Relaxed structures from a DFT study of these cases:
- bis(ethylcyclopentadienyl)ruthenium adsorbed on a full inhibitor layer of butanethiol (bound by BuSH + OH* → C4H9S* + H2O; 5.2 per nm²) on amorphous InGaZnO4 with 6.9 OH per nm²
- the reaction [C4H9S]* + Ru(EtCp)2 → EtCp* + [C4H9S]Ru(EtCp) (Ru(EtCp)2 = bis(ethylcyclopentadienyl)ruthenium) at a full inhibitor layer of butanethiol (bound by BuSH + OH* → C4H9S* + H2O; 5.2 per nm²) on amorphous InGaZnO4 with 6.9 OH per nm²
- the reaction O-H* + Ru(EtCp)2 → O-Ru(EtCp)* + EtCpH (Ru(EtCp)2 = bis(ethylcyclopentadienyl)ruthenium) at a full inhibitor layer of butanethiol (bound by BuSH + OH* → C4H9S* + H2O; 5.2 per nm²) on amorphous InGaZnO4 with 6.9 OH per nm²
- bis(ethylcyclopentadienyl)ruthenium adsorbed on a full inhibitor layer of butanethiol (bound by BuSH + OH* → C4H9S* + H2O; 5.2 per nm²), less one molecule per cell, on amorphous InGaZnO4 with 6.9 OH per nm²
- the reaction O-H* + Ru(EtCp)2 → O-Ru(EtCp)* + EtCpH (Ru(EtCp)2 = bis(ethylcyclopentadienyl)ruthenium) at a full inhibitor layer of butanethiol (bound by BuSH + OH* → C4H9S* + H2O; 5.2 per nm²), less one molecule per cell, on amorphous InGaZnO4 with 6.9 OH per nm²
- the reaction [C4H9S]* + Ru(EtCp)2 → EtCp* + [C4H9S]Ru(EtCp) (Ru(EtCp)2 = bis(ethylcyclopentadienyl)ruthenium) at a full inhibitor layer of butanethiol (bound by BuSH + OH* → C4H9S* + H2O; 5.2 per nm²), less one molecule per cell, on amorphous InGaZnO4 with 6.9 OH per nm²

They can include metastable forms and reference structures, such as a clean host or a free molecule. Learned potentials proposed many of the starting structures, and made any amorphous part.

A slab (C24Ga12H62In12O49S6Zn12), relaxed in r2SCAN+rVV10 with the first 49 atoms held:
177
Lattice="10.829 0 0 0.3179 10.7511 0 0 0 32.5" pbc="T T F"
H 6.159 1.301 6.038
H 9.985 6.903 6
O 6.706 1.677 6.732
H 1.831 8.44 6.737
O 10.09 6.826 6.95
O 8.868 9.608 7.05
H 6.772 5.285 7.134
O 2.513 8.651 7.381
H 3.297 10.146 7.561
Zn 3.717 7.121 7.902
Zn 6.086 3.032 8.03
O 6.423 4.947 7.963
O 2.601 5.678 8.016
In 7.698 0.346 8.124
Zn 0.766 6.134 8.088
Ga 9.493 8.29 8.071
O 3.888 10.652 8.162
O 5.386 7.717 8.442
O 4.489 2.702 9.114
O 0.259 7.92 9.051
O 1.716 3.176 9.243
Zn 1.709 9.127 9.236
Ga 4.83 9.322 9.173
O 7.258 2.042 9.269
In 2.622 1.39 9.402
H 9.552 5.044 9.396
O 10.501 5.272 9.447
O 6.345 10.305 9.376
O 8.415 7.617 9.45
In 3.377 4.463 9.578
In 6.727 6.307 9.645
O 9.246 10.389 9.787
O 0.994 0.127 9.881
O 3.435 8.629 10.243
In 5.629 1.426 10.6
O 8.09 4.944 10.619
O 4.987 5.459 10.582
Ga 10.218 0.599 10.681
O 9.913 2.411 10.734
Zn 8.079 2.971 10.749
In 10.23 7.105 10.838
In 7.68 9.351 10.783
In 0.573 3.853 10.89
O 3.678 0.929 11.12
O 2.184 5.177 11.183
Zn 4.381 7.154 11.381
O 6.287 7.765 11.385
O 6.467 2.804 11.964
Zn 2.419 8.977 11.968
O 0.609 8.485 11.761
O 6.608 0.116 11.962
O 10.374 5.425 12.201
Zn 5.673 4.58 12.309
O 8.808 8.272 12.308
O 1.551 2.383 12.405
O 10.023 0.282 12.521
Ga 8.658 4.893 12.592
Ga 2.974 1.231 12.783
O 3.338 7.44 12.953
Ga 10.283 9.26 12.991
Ga 7.141 7.6 13.13
In 2.391 5.513 13.217
O 7.097 5.741 13.15
O 8.772 3.086 13.36
O 2.75 10.293 13.352
In 6.605 1.385 13.558
In 10.666 2.121 13.565
O 4.198 4.576 13.631
O 4.404 1.653 13.883
O 5.947 8.756 14.015
Zn 4.048 8.763 14.235
H 0.951 7.303 14.541
O 11.067 8.807 14.563
O 1.253 6.37 14.735
O 0.626 3.706 14.83
O 7.639 0.149 14.896
Ga 4.578 3.249 14.852
O 8.984 5.143 14.924
O 6.447 3.026 14.964
O 8.187 7.957 14.964
Zn 1.589 10.163 15.029
Ga 8.207 3.474 15.188
O 0.126 0.927 15.287
Ga 7.028 9.373 15.395
Ga 10.801 5.301 15.615
Ga 8.233 6.447 16.029
Zn 9.004 0.688 16.161
Zn 10.083 8.501 16.159
S 3.334 9.476 16.281
O 9.13 2.578 16.454
H 5.905 0.97 16.595
In 0.584 2.537 16.68
S 3.414 2.904 16.723
O 9.925 6.711 16.724
H 2.213 7.397 16.826
S 6.485 5.668 17.091
O 0.447 4.602 17.311
H 4.015 5.157 17.349
H 3.911 7.438 17.338
C 2.973 8.001 17.321
S 6.461 9.488 17.511
C 5.711 0.53 17.573
H 4.635 0.579 17.736
S 10.246 10.051 17.733
C 3.444 4.369 17.834
H 2.409 4.693 17.917
H 10.685 4.97 17.975
H 7.536 1.214 18.508
H 6.238 2.374 18.454
C 6.451 1.315 18.638
C 2.551 8.399 18.726
H 1.732 9.119 18.666
C 6.854 6.155 18.822
S 1.264 1.685 18.881
H 8.973 5.869 18.882
H 6.911 7.245 18.868
H 8.723 8.614 18.959
H 4.045 9.887 19.1
H 5.091 3.948 19.169
C 4 4.032 19.207
H 2.146 7.5 19.21
C 9.32 9.485 19.216
H 8.047 4.424 19.298
C 8.089 5.512 19.426
H 5.962 5.862 19.378
H 3.614 3.059 19.523
H 8.63 10.288 19.471
H 9.782 1.5 19.575
H 4.517 8.278 19.595
C 3.672 8.977 19.577
H 10.367 3.156 19.723
C 10.632 2.11 19.896
H 3.859 6.083 19.876
C 6.044 0.961 20.062
H 4.961 1.099 20.162
C 3.576 5.084 20.227
H 6.547 10.646 20.247
H 2.481 5.085 20.278
H 10.706 8.205 20.257
H 0.299 9.9 20.308
C 10.283 9.209 20.363
H 6.559 2.87 20.946
C 8.217 5.883 20.899
H 7.856 1.681 21.012
H 10.381 5.758 20.999
H 8.155 6.971 20.99
C 3.227 9.299 20.996
H 2.469 10.086 20.99
C 6.773 1.808 21.095
C 0.084 1.884 21.378
H 2.162 2.394 21.42
H 7.358 5.484 21.45
H 9.546 4.293 21.52
C 9.504 5.383 21.536
H 2.797 8.421 21.488
H 0.279 0.821 21.553
C 4.16 4.841 21.611
H 5.25 4.919 21.595
H 4.063 9.65 21.605
H 1.1 3.752 21.714
C 9.608 9.36 21.724
H 8.696 8.755 21.762
H 9.281 10.399 21.84
H 10.001 2.121 21.941
C 1.247 2.69 21.939
H 3.911 3.84 21.97
H 6.483 1.549 22.116
H 3.787 5.565 22.339
H 9.589 5.704 22.576
H 10.862 7.938 22.774
C 10.533 8.975 22.87
H 0.599 9.601 22.878
C 1.407 2.492 23.439
H 1.563 1.437 23.679
H 2.259 3.051 23.831
H 10.04 9.084 23.838
H 0.515 2.823 23.978

A slab (C34Ga12H72In12O50RuS5Zn12), relaxed in r2SCAN+rVV10 with the first 49 atoms held:
198
Lattice="10.829 0 0 0.3179 10.7511 0 0 0 35" pbc="T T F"
H 6.159 1.301 6.038
H 9.985 6.903 6
O 6.706 1.677 6.732
H 1.831 8.44 6.737
O 10.09 6.826 6.95
O 8.868 9.608 7.05
H 6.772 5.285 7.134
O 2.513 8.651 7.381
H 3.297 10.146 7.561
Zn 3.717 7.121 7.902
Zn 6.086 3.032 8.03
O 6.423 4.947 7.963
O 2.601 5.678 8.016
In 7.698 0.346 8.124
Zn 0.766 6.134 8.088
Ga 9.493 8.29 8.071
O 3.888 10.652 8.162
O 5.386 7.717 8.442
O 4.489 2.702 9.114
O 0.259 7.92 9.051
O 1.716 3.176 9.243
Zn 1.709 9.127 9.236
Ga 4.83 9.322 9.173
O 7.258 2.042 9.269
In 2.622 1.39 9.402
H 9.552 5.044 9.396
O 10.501 5.272 9.447
O 6.345 10.305 9.376
O 8.415 7.617 9.45
In 3.377 4.463 9.578
In 6.727 6.307 9.645
O 9.246 10.389 9.787
O 0.994 0.127 9.881
O 3.435 8.629 10.243
In 5.629 1.426 10.6
O 8.09 4.944 10.619
O 4.987 5.459 10.582
Ga 10.218 0.599 10.681
O 9.913 2.411 10.734
Zn 8.079 2.971 10.749
In 10.23 7.105 10.838
In 7.68 9.351 10.783
In 0.573 3.853 10.89
O 3.678 0.929 11.12
O 2.184 5.177 11.183
Zn 4.381 7.154 11.381
O 6.287 7.765 11.385
O 6.467 2.804 11.964
Zn 2.419 8.977 11.968
O 0.606 8.487 11.77
O 6.6 0.113 11.961
O 10.373 5.431 12.195
Zn 5.67 4.576 12.323
O 8.804 8.278 12.317
O 1.544 2.378 12.384
O 10.011 0.292 12.52
Ga 8.651 4.912 12.572
Ga 2.964 1.232 12.775
O 3.342 7.44 12.952
Ga 10.278 9.271 12.993
In 2.397 5.507 13.211
O 7.092 5.745 13.152
Ga 7.133 7.611 13.153
O 8.768 3.119 13.348
O 2.754 10.292 13.35
In 10.653 2.15 13.54
In 6.576 1.37 13.566
O 4.191 4.566 13.656
O 4.383 1.648 13.883
O 5.927 8.771 14.038
Zn 4.032 8.767 14.242
H 0.946 7.343 14.499
O 11.072 8.849 14.572
O 1.251 6.408 14.678
O 0.673 3.739 14.785
O 7.589 0.159 14.927
Ga 4.564 3.23 14.87
O 9.008 5.163 14.937
O 6.428 3.019 14.963
O 8.147 7.951 14.965
Zn 1.611 10.191 15.022
O 0.148 0.955 15.249
Ga 8.176 3.516 15.166
Ga 7.004 9.381 15.43
Ga 10.837 5.327 15.58
Zn 9.082 0.732 16.084
Ga 8.295 6.474 16.06
Zn 10.098 8.556 16.165
S 3.303 9.428 16.314
O 9.137 2.616 16.403
H 2.249 7.259 16.549
In 0.615 2.577 16.64
S 3.407 2.765 16.744
O 10.017 6.75 16.678
S 6.522 5.734 17.112
H 6.544 0.979 17.206
C 2.825 7.894 17.219
O 0.581 4.647 17.267
O 9.599 9.988 17.285
H 3.776 7.399 17.438
S 6.503 9.351 17.6
H 4.441 4.707 17.708
H 8.738 9.751 17.685
H 4.925 0.638 17.814
C 5.983 0.402 17.945
H 2.679 4.763 17.859
C 3.557 4.13 17.972
H 10.868 5.044 17.956
H 1.187 8.816 18.294
H 8.736 7.505 18.5
C 2.07 8.196 18.502
H 7.957 4.629 18.733
S 0.702 1.386 18.763
C 7.081 5.28 18.812
H 9.212 2.067 18.925
H 1.695 7.238 18.889
H 6.255 4.666 19.177
H 3.266 9.844 19.173
C 6.446 0.726 19.357
C 3.64 3.569 19.383
H 7.488 0.41 19.488
H 6.448 1.819 19.47
H 2.858 2.815 19.518
H 4.598 3.056 19.529
C 8.685 7.119 19.518
C 10.074 2.149 19.589
H 9.474 6.356 19.577
H 6.535 7.2 19.613
C 2.929 8.876 19.558
C 7.332 6.459 19.741
H 3.835 8.276 19.716
H 10.272 3.215 19.755
H 9.955 8.717 20.232
H 4.54 0.454 20.304
H 2.499 5.162 20.259
H 4.231 5.43 20.33
H 5.861 9.771 20.309
C 5.571 0.108 20.441
C 3.457 4.658 20.438
H 8.229 9.028 20.424
C 8.998 8.252 20.48
H 1.324 9.721 20.732
H 9.673 0.39 20.752
H 7.261 6.101 20.775
C 9.802 1.466 20.92
C 2.195 9.077 20.875
H 8.847 1.841 21.308
H 1.848 8.122 21.283
H 6.94 3.79 21.526
H 9.046 7.896 21.511
H 1.015 1.345 21.588
H 9.227 5.221 21.561
H 2.838 9.546 21.624
C 6.046 0.447 21.846
C 3.478 4.081 21.848
H 2.73 3.289 21.945
H 7.071 0.101 22.014
H 6.039 1.527 22.007
C 0.051 1.697 21.97
H 0.154 2.777 22.134
H 4.454 3.65 22.085
H 0.641 5.798 22.266
H 6.978 8.191 22.269
C 7.563 3.972 22.39
C 8.775 4.73 22.409
H 4.824 6.599 22.504
H 3.263 4.84 22.603
H 5.728 10.739 22.606
H 10.572 7.111 23.034
H 10.797 10.672 23.143
C 0.413 6.271 23.226
C 6.668 7.677 23.165
C 10.55 1.004 23.284
C 5.522 6.839 23.292
H 1.347 6.67 23.626
H 9.59 1.354 23.673
C 7.33 3.486 23.714
C 9.301 4.72 23.739
Ru 7.306 5.66 23.74
H 9.102 8.768 23.856
H 0.481 1.191 24.045
H 6.498 2.877 24.033
C 10.614 5.278 24.194
H 0.477 4.439 24.345
C 7.335 7.742 24.431
C 8.394 3.956 24.543
C 5.464 6.379 24.643
H 7.48 10.502 24.661
C 8.516 8.596 24.763
H 4.716 5.72 25.058
H 10.485 5.742 25.177
C 6.579 6.937 25.343
C 8.102 9.942 25.362
H 9.169 8.065 25.462
H 8.509 3.757 25.599
H 8.977 10.55 25.597
H 7.527 9.798 26.279
H 6.816 6.779 26.385

A slab (C34Ga12H72In12O50RuS5Zn12), relaxed in r2SCAN+rVV10 with the first 49 atoms held:
198
Lattice="10.829 0 0 0.3179 10.7511 0 0 0 35" pbc="T T F"
H 6.159 1.301 6.038
H 9.985 6.903 6
O 6.706 1.677 6.732
H 1.831 8.44 6.737
O 10.09 6.826 6.95
O 8.868 9.608 7.05
H 6.772 5.285 7.134
O 2.513 8.651 7.381
H 3.297 10.146 7.561
Zn 3.717 7.121 7.902
Zn 6.086 3.032 8.03
O 6.423 4.947 7.963
O 2.601 5.678 8.016
In 7.698 0.346 8.124
Zn 0.766 6.134 8.088
Ga 9.493 8.29 8.071
O 3.888 10.652 8.162
O 5.386 7.717 8.442
O 4.489 2.702 9.114
O 0.259 7.92 9.051
O 1.716 3.176 9.243
Zn 1.709 9.127 9.236
Ga 4.83 9.322 9.173
O 7.258 2.042 9.269
In 2.622 1.39 9.402
H 9.552 5.044 9.396
O 10.501 5.272 9.447
O 6.345 10.305 9.376
O 8.415 7.617 9.45
In 3.377 4.463 9.578
In 6.727 6.307 9.645
O 9.246 10.389 9.787
O 0.994 0.127 9.881
O 3.435 8.629 10.243
In 5.629 1.426 10.6
O 8.09 4.944 10.619
O 4.987 5.459 10.582
Ga 10.218 0.599 10.681
O 9.913 2.411 10.734
Zn 8.079 2.971 10.749
In 10.23 7.105 10.838
In 7.68 9.351 10.783
In 0.573 3.853 10.89
O 3.678 0.929 11.12
O 2.184 5.177 11.183
Zn 4.381 7.154 11.381
O 6.287 7.765 11.385
O 6.467 2.804 11.964
Zn 2.419 8.977 11.968
O 0.604 8.486 11.778
O 6.602 0.114 11.962
O 10.374 5.43 12.194
Zn 5.669 4.582 12.316
O 8.804 8.273 12.307
O 1.556 2.372 12.363
O 10.003 0.288 12.517
Ga 8.651 4.914 12.57
Ga 2.97 1.227 12.776
O 3.34 7.434 12.952
Ga 10.268 9.266 13
Ga 7.141 7.614 13.149
In 2.369 5.501 13.222
O 7.096 5.747 13.158
O 8.768 3.119 13.347
O 2.769 10.286 13.348
In 10.66 2.162 13.507
In 6.592 1.371 13.567
O 4.189 4.576 13.649
O 4.395 1.651 13.882
O 5.952 8.766 14.047
Zn 4.056 8.768 14.227
H 0.916 7.375 14.505
O 11.037 8.843 14.588
O 0.699 3.785 14.732
O 1.231 6.44 14.685
O 7.6 0.15 14.926
Ga 4.577 3.24 14.851
O 9.02 5.165 14.935
O 6.442 3.025 14.98
O 8.199 7.965 14.96
Zn 1.6 10.157 15.006
O 0.212 0.978 15.194
Ga 8.199 3.511 15.172
Ga 7.032 9.357 15.456
Ga 10.84 5.341 15.587
Zn 9.091 0.72 16.03
Ga 8.28 6.474 16.038
Zn 10.112 8.532 16.243
S 3.293 9.392 16.298
O 9.207 2.607 16.37
H 2.382 7.156 16.464
In 0.661 2.581 16.575
H 5.422 0.73 16.655
S 3.395 2.802 16.721
O 9.976 6.727 16.748
S 6.539 5.765 17.146
C 2.94 7.796 17.144
O 0.639 4.633 17.249
H 3.933 7.365 17.309
O 9.829 10.073 17.283
H 3.308 5.075 17.555
S 6.481 9.366 17.589
C 5.573 0.362 17.669
H 10.62 10.416 17.763
H 7.454 1.368 17.937
C 3.694 4.135 17.946
H 10.918 5.018 17.942
H 4.78 4.212 18.022
H 4.578 0.314 18.113
H 6.036 2.313 18.337
H 1.267 8.508 18.316
C 6.477 1.312 18.43
H 8.788 4.462 18.485
C 2.215 7.973 18.465
S 0.841 1.138 18.586
C 7.243 5.922 18.844
H 1.938 6.969 18.818
H 7.826 6.842 18.893
H 9.439 1.921 19.103
H 3.256 9.701 19.192
C 3.096 3.819 19.304
H 7.379 3.836 19.298
H 2.009 3.93 19.265
C 8.048 4.701 19.26
H 6.382 6.064 19.504
C 3.045 8.68 19.527
C 10.387 1.913 19.645
H 3.287 2.776 19.571
H 4.014 8.174 19.609
H 10.679 2.952 19.829
C 6.659 0.967 19.904
H 10.777 5.29 19.971
H 9.77 6.739 20.043
H 7.383 10.703 19.977
H 3.564 5.787 20.059
H 4.55 0.539 20.276
H 7.421 1.627 20.332
C 3.672 4.743 20.375
H 4.752 4.565 20.463
C 9.976 5.784 20.533
C 8.735 4.901 20.611
C 5.379 1.096 20.721
H 5.928 9.119 20.712
H 10.049 0.115 20.771
H 5.07 2.143 20.789
H 1.393 9.242 20.805
C 2.351 8.72 20.879
C 10.255 1.174 20.968
H 9.009 3.925 21.026
H 8.019 5.341 21.31
H 2.148 7.71 21.251
H 1.53 0.939 21.359
C 6.365 8.449 21.435
H 9.372 1.561 21.495
H 10.376 6.004 21.525
H 8.514 9.077 21.477
H 2.958 9.236 21.628
H 5.516 0.709 21.731
C 3.004 4.536 21.727
H 1.933 4.749 21.668
C 7.734 8.421 21.837
C 0.64 1.316 21.876
H 4.63 7.177 22.04
H 0.82 2.382 22.056
H 3.116 3.502 22.063
C 5.679 7.415 22.139
H 3.432 5.184 22.495
C 7.887 7.371 22.795
C 6.614 6.737 22.987
H 0.617 10.272 23.042
H 6.242 4.656 23.144
C 0.457 0.591 23.201
H 8.807 7.097 23.288
Ru 6.5 8.834 23.588
H 6.584 0.976 23.668
H 10.416 0.974 23.742
H 4.048 0.073 23.822
H 1.329 0.709 23.848
C 6.319 5.524 23.814
H 3.363 7.645 23.908
H 2.568 9.18 24.236
C 6.239 0.152 24.274
H 5.33 5.637 24.269
H 8.332 5.012 24.441
C 5.213 10.421 24.358
C 2.94 8.265 24.699
C 7.36 5.236 24.887
H 2.085 7.743 25.133
C 7.37 10.099 25.13
C 5.184 9.319 25.275
H 8.434 10.203 25.28
H 7.069 4.378 25.493
H 7.485 6.098 25.545
C 6.522 9.129 25.745
C 3.988 8.563 25.763
H 4.334 7.628 26.215
H 6.829 8.379 26.459
H 3.525 9.137 26.575

A slab (C34Ga12H72In12O50RuS5Zn12), relaxed in r2SCAN+rVV10 with the first 49 atoms held:
198
Lattice="10.829 0 0 0.3179 10.7511 0 0 0 35" pbc="T T F"
H 6.159 1.301 6.038
H 9.985 6.903 6
O 6.706 1.677 6.732
H 1.831 8.44 6.737
O 10.09 6.826 6.95
O 8.868 9.608 7.05
H 6.772 5.285 7.134
O 2.513 8.651 7.381
H 3.297 10.146 7.561
Zn 3.717 7.121 7.902
Zn 6.086 3.032 8.03
O 6.423 4.947 7.963
O 2.601 5.678 8.016
In 7.698 0.346 8.124
Zn 0.766 6.134 8.088
Ga 9.493 8.29 8.071
O 3.888 10.652 8.162
O 5.386 7.717 8.442
O 4.489 2.702 9.114
O 0.259 7.92 9.051
O 1.716 3.176 9.243
Zn 1.709 9.127 9.236
Ga 4.83 9.322 9.173
O 7.258 2.042 9.269
In 2.622 1.39 9.402
H 9.552 5.044 9.396
O 10.501 5.272 9.447
O 6.345 10.305 9.376
O 8.415 7.617 9.45
In 3.377 4.463 9.578
In 6.727 6.307 9.645
O 9.246 10.389 9.787
O 0.994 0.127 9.881
O 3.435 8.629 10.243
In 5.629 1.426 10.6
O 8.09 4.944 10.619
O 4.987 5.459 10.582
Ga 10.218 0.599 10.681
O 9.913 2.411 10.734
Zn 8.079 2.971 10.749
In 10.23 7.105 10.838
In 7.68 9.351 10.783
In 0.573 3.853 10.89
O 3.678 0.929 11.12
O 2.184 5.177 11.183
Zn 4.381 7.154 11.381
O 6.287 7.765 11.385
O 6.467 2.804 11.964
Zn 2.419 8.977 11.968
O 0.606 8.486 11.771
O 6.6 0.113 11.961
O 10.373 5.43 12.195
Zn 5.669 4.576 12.323
O 8.804 8.278 12.317
O 1.544 2.377 12.382
O 10.009 0.29 12.519
Ga 8.65 4.912 12.572
Ga 2.963 1.231 12.775
O 3.342 7.44 12.951
Ga 10.278 9.27 12.994
In 2.396 5.507 13.211
O 7.091 5.745 13.152
Ga 7.132 7.611 13.153
O 8.767 3.118 13.346
O 2.753 10.292 13.35
In 10.652 2.149 13.535
In 6.573 1.368 13.566
O 4.191 4.566 13.659
O 4.381 1.649 13.885
O 5.926 8.772 14.036
Zn 4.032 8.77 14.24
H 0.943 7.344 14.498
O 11.07 8.849 14.575
O 1.248 6.409 14.676
O 0.673 3.741 14.781
O 7.587 0.158 14.929
Ga 4.565 3.231 14.873
O 9.007 5.161 14.934
O 6.428 3.016 14.962
O 8.143 7.949 14.964
Zn 1.611 10.189 15.026
O 0.147 0.954 15.244
Ga 8.176 3.514 15.164
Ga 7.002 9.379 15.43
Ga 10.834 5.327 15.578
Zn 9.084 0.73 16.081
Ga 8.289 6.47 16.057
Zn 10.094 8.555 16.168
S 3.304 9.423 16.314
O 9.139 2.614 16.4
H 2.264 7.245 16.535
In 0.616 2.578 16.631
S 3.41 2.757 16.747
O 10.01 6.748 16.677
S 6.514 5.719 17.102
H 6.561 0.966 17.231
C 2.832 7.882 17.21
O 0.575 4.645 17.265
O 9.596 9.988 17.287
H 3.786 7.393 17.432
S 6.503 9.336 17.6
H 4.41 4.714 17.723
H 8.734 9.749 17.684
H 4.935 0.63 17.823
H 2.65 4.72 17.896
C 5.99 0.385 17.96
C 3.547 4.109 17.992
H 10.859 5.037 17.955
H 1.182 8.785 18.281
H 8.726 7.485 18.504
C 2.07 8.172 18.491
S 0.719 1.365 18.737
H 7.947 4.597 18.713
C 7.073 5.251 18.797
H 9.215 1.992 18.916
H 1.701 7.21 18.873
H 6.245 4.636 19.157
H 3.253 9.825 19.17
C 6.445 0.69 19.379
C 3.661 3.54 19.397
H 7.484 0.367 19.514
H 6.45 1.782 19.505
H 2.907 2.758 19.533
H 4.639 3.062 19.533
C 8.68 7.082 19.516
C 10.078 2.087 19.577
H 9.469 6.317 19.559
H 6.531 7.162 19.62
C 2.918 8.856 19.554
C 7.329 6.42 19.737
H 3.824 8.259 19.719
H 10.252 3.155 19.753
H 4.531 0.412 20.308
H 2.457 5.069 20.294
H 4.173 5.43 20.328
H 9.959 8.661 20.255
H 5.848 9.727 20.303
C 5.56 0.062 20.449
H 8.235 8.98 20.45
C 3.444 4.618 20.457
C 8.999 8.199 20.495
H 9.715 0.307 20.718
H 1.297 9.692 20.712
H 7.264 6.05 20.767
C 9.828 1.382 20.901
C 2.172 9.054 20.864
H 8.871 1.736 21.302
H 1.826 8.099 21.271
H 1.049 1.285 21.549
H 6.988 3.7 21.495
H 9.269 5.137 21.511
H 9.043 7.825 21.52
H 2.803 9.53 21.618
C 6.026 0.383 21.861
C 0.083 1.615 21.945
C 3.525 4.056 21.871
H 7.051 0.039 22.03
H 6.013 1.461 22.038
H 2.836 3.216 21.99
H 0.17 2.693 22.128
H 4.533 3.7 22.099
H 0.662 5.775 22.204
H 6.993 8.129 22.285
C 7.614 3.888 22.356
C 8.823 4.65 22.365
H 4.86 6.511 22.506
H 3.266 4.807 22.62
H 5.704 10.661 22.61
H 10.601 7.058 23.027
H 10.868 10.562 23.089
C 10.605 0.893 23.25
C 0.452 6.218 23.18
C 6.699 7.592 23.173
C 5.563 6.74 23.292
H 1.393 6.611 23.571
H 9.644 1.22 23.656
C 7.396 3.398 23.68
C 9.363 4.638 23.69
Ru 7.363 5.57 23.718
H 9.126 8.698 23.872
H 0.542 1.077 24.007
H 6.573 2.78 24.005
C 10.681 5.194 24.133
H 0.554 4.357 24.248
C 7.372 7.646 24.435
C 8.468 3.868 24.5
C 5.517 6.258 24.636
H 7.481 10.408 24.677
C 8.54 8.514 24.776
H 4.773 5.593 25.047
H 10.567 5.63 25.131
C 6.629 6.819 25.339
C 8.106 9.852 25.379
H 9.197 7.989 25.475
H 8.6 3.657 25.551
H 8.973 10.47 25.621
H 7.529 9.698 26.293
H 6.868 6.655 26.38

A slab (C20Ga12H54In12O50S5Zn12), relaxed in r2SCAN+rVV10 with the first 49 atoms held:
165
Lattice="10.829 0 0 0.3179 10.7511 0 0 0 32.5" pbc="T T F"
H 6.159 1.301 6.038
H 9.985 6.903 6
O 6.706 1.677 6.732
H 1.831 8.44 6.737
O 10.09 6.826 6.95
O 8.868 9.608 7.05
H 6.772 5.285 7.134
O 2.513 8.651 7.381
H 3.297 10.146 7.561
Zn 3.717 7.121 7.902
Zn 6.086 3.032 8.03
O 6.423 4.947 7.963
O 2.601 5.678 8.016
In 7.698 0.346 8.124
Zn 0.766 6.134 8.088
Ga 9.493 8.29 8.071
O 3.888 10.652 8.162
O 5.386 7.717 8.442
O 4.489 2.702 9.114
O 0.259 7.92 9.051
O 1.716 3.176 9.243
Zn 1.709 9.127 9.236
Ga 4.83 9.322 9.173
O 7.258 2.042 9.269
In 2.622 1.39 9.402
H 9.552 5.044 9.396
O 10.501 5.272 9.447
O 6.345 10.305 9.376
O 8.415 7.617 9.45
In 3.377 4.463 9.578
In 6.727 6.307 9.645
O 9.246 10.389 9.787
O 0.994 0.127 9.881
O 3.435 8.629 10.243
In 5.629 1.426 10.6
O 8.09 4.944 10.619
O 4.987 5.459 10.582
Ga 10.218 0.599 10.681
O 9.913 2.411 10.734
Zn 8.079 2.971 10.749
In 10.23 7.105 10.838
In 7.68 9.351 10.783
In 0.573 3.853 10.89
O 3.678 0.929 11.12
O 2.184 5.177 11.183
Zn 4.381 7.154 11.381
O 6.287 7.765 11.385
O 6.467 2.804 11.964
Zn 2.419 8.977 11.968
O 0.602 8.487 11.779
O 6.616 0.12 11.957
O 10.37 5.432 12.195
Zn 5.669 4.577 12.316
O 8.798 8.281 12.33
O 1.546 2.376 12.379
O 10.007 0.297 12.52
Ga 8.647 4.915 12.574
Ga 2.964 1.23 12.772
O 3.343 7.441 12.951
Ga 10.272 9.276 12.999
O 7.086 5.744 13.15
In 2.389 5.504 13.214
Ga 7.128 7.61 13.162
O 2.748 10.294 13.349
O 8.764 3.126 13.358
In 10.651 2.16 13.531
In 6.601 1.373 13.564
O 4.191 4.568 13.651
O 4.402 1.637 13.857
O 5.928 8.793 14.029
Zn 4.033 8.783 14.228
H 0.945 7.371 14.491
O 11.053 8.87 14.589
O 1.251 6.438 14.67
Ga 4.572 3.215 14.842
O 0.672 3.771 14.751
O 7.593 0.156 14.941
O 9.003 5.182 14.948
O 6.435 3.021 14.965
O 8.101 7.922 14.992
Zn 1.611 10.196 15.028
O 0.159 0.971 15.244
Ga 8.178 3.534 15.183
Ga 6.996 9.383 15.439
Ga 10.836 5.357 15.564
Zn 9.094 0.742 16.075
Ga 8.291 6.474 16.107
Zn 10.115 8.567 16.206
S 3.322 9.445 16.304
O 9.158 2.625 16.4
H 2.343 7.239 16.546
In 0.632 2.604 16.611
S 3.394 2.727 16.681
O 10.023 6.766 16.695
O 0.625 4.68 17.227
C 2.884 7.904 17.216
H 6.555 0.933 17.282
O 9.631 10.021 17.304
S 6.779 5.55 17.405
H 4.085 4.912 17.455
H 3.851 7.451 17.461
S 6.527 9.295 17.617
H 8.777 9.775 17.71
C 3.579 4.069 17.923
H 10.969 5.106 17.941
C 6.036 0.335 18.035
H 4.973 0.581 17.975
H 2.568 4.378 18.183
H 8.833 4.606 18.295
H 1.187 8.757 18.253
C 2.1 8.189 18.484
C 7.875 4.885 18.738
S 0.855 1.516 18.777
H 5.35 3.29 18.837
H 8.511 7.589 18.839
H 9.349 2.143 18.928
H 1.771 7.22 18.883
H 7.393 3.951 19.033
C 4.335 3.572 19.136
H 3.207 9.905 19.143
C 6.591 0.603 19.427
H 9.922 6.712 19.389
H 7.627 0.247 19.489
H 3.849 2.667 19.515
C 2.9 8.933 19.544
H 6.634 1.69 19.571
C 10.202 2.226 19.604
C 8.916 7.028 19.687
H 3.821 8.375 19.749
H 10.378 3.291 19.794
H 4.858 5.537 19.839
C 8.043 5.807 19.936
C 4.385 4.63 20.233
H 7.056 6.129 20.285
H 6.013 9.655 20.395
H 4.738 0.368 20.48
H 3.36 4.911 20.504
C 6.082 10.738 20.548
H 1.213 9.734 20.624
H 9.754 0.444 20.705
H 8.477 5.209 20.749
H 9.62 8.818 20.686
C 2.107 9.139 20.825
C 9.916 1.509 20.913
C 8.994 7.948 20.896
H 6.153 3.853 21.222
H 8 8.309 21.173
H 8.968 1.892 21.314
H 1.789 8.184 21.253
H 1.128 1.323 21.548
C 5.126 4.139 21.468
H 2.694 9.666 21.58
H 9.416 7.436 21.764
C 6.34 0.282 21.925
H 4.633 3.261 21.892
C 0.176 1.662 21.965
H 7.67 10.632 22.022
H 6.396 1.359 22.102
H 0.303 2.726 22.196
H 5.174 4.905 22.244
H 6.046 10.597 22.717
H 10.908 10.568 23.018
C 10.688 0.884 23.234
H 9.746 1.217 23.677
H 0.641 1.001 23.986
